Relaxed crystal structures

S (P2/c), relaxed in HSE06+D3:
{"group": "P2/c", "cell": {"a": 8.075, "b": 12.989, "c": 8.986, "beta": 122.29}, "sites": [["S", "4g", 0.0799, 0.205, 0.3843], ["S", "4g", 0.1498, 0.1267, 0.822], ["S", "4g", 0.1856, 0.4206, 0.6629], ["S", "4g", 0.2456, 0.0296, 0.0311], ["S", "4g", 0.2562, 0.4432, 0.2952], ["S", "4g", 0.3118, 0.108, 0.4656], ["S", "4g", 0.35, 0.3449, 0.1777], ["S", "4g", 0.415, 0.3217, 0.8022]]}

SF4 (Fdd2), relaxed in HSE06+D3:
{"group": "Fdd2", "cell": {"a": 9.265, "b": 15.259, "c": 4.705}, "sites": [["S", "8a", 0, 0, 0.5], ["F", "16b", 0.1501, -0.0591, 0.4796], ["F", "16b", 0.0696, 0.0649, 0.2881]]}

SOF2 (Cm), relaxed in HSE06+D3:
{"group": "Cm", "cell": {"a": 4.814, "b": 8.369, "c": 4.103, "beta": 118.35}, "sites": [["S", "2a", 0, 0, 0], ["O", "2a", 0.7049, 0, 0.6723], ["F", "4b", 0.2003, 0.1376, 0.9446]]}

(SF3)(BF4) (P63mc), relaxed in r2SCAN+D3:
{"group": "P6_3mc", "cell": {"a": 5.977, "c": 9.164}, "sites": [["S", "2b", "1/3", "2/3", 0], ["B", "2b", "1/3", "2/3", 0.5692], ["F", "2b", "1/3", "2/3", 0.4196], ["F", "6c", 0.5393, 0.4607, 0.1248], ["F", "6c", 0.2058, 0.7942, 0.9146]]}

SiSF8 (R3m), relaxed in HSE06+D3:
{"group": "R3m", "cell": {"a": 6.869, "c": 11.272}, "sites": [["S", "3a", 0, 0, 0], ["Si", "3a", 0, 0, 0.4208], ["F", "3a", 0, 0, 0.2755], ["F", "3a", 0, 0, 0.5663], ["F", "9b", 0.196, 0.804, 0.0885], ["F", "9b", 0.89, 0.11, 0.9326]]}

(SF3)(BF4) (P31), relaxed in HSE06+D3:
{"group": "P3_1", "cell": {"a": 5.71, "c": 15.03}, "sites": [["S", "3a", 0.6329, 0.8721, 0], ["B", "3a", 0.2088, 0.0408, 0.877], ["F", "3a", 0.5257, 0.702, 0.9162], ["F", "3a", 0.7784, 0.7296, 0.0365], ["F", "3a", 0.3764, 0.7142, 0.055], ["F", "3a", 0.0721, 0.7702, 0.8581], ["F", "3a", 0.3428, 0.1944, 0.8017], ["F", "3a", 0.4026, 0.099, 0.9444], ["F", "3a", 0.0285, 0.124, 0.908]]}

(SOF3)(BF4) (R3m), relaxed in HSE06+D3:
{"group": "R3m", "cell": {"a": 7.101, "c": 9.083}, "sites": [["S", "3a", 0, 0, 0], ["O", "3a", 0, 0, 0.151], ["B", "3a", 0, 0, 0.4807], ["F", "3a", 0, 0, 0.6349], ["F", "9b", 0.2259, 0.7741, 0.0964], ["F", "9b", 0.8932, 0.1068, 0.9267]]}
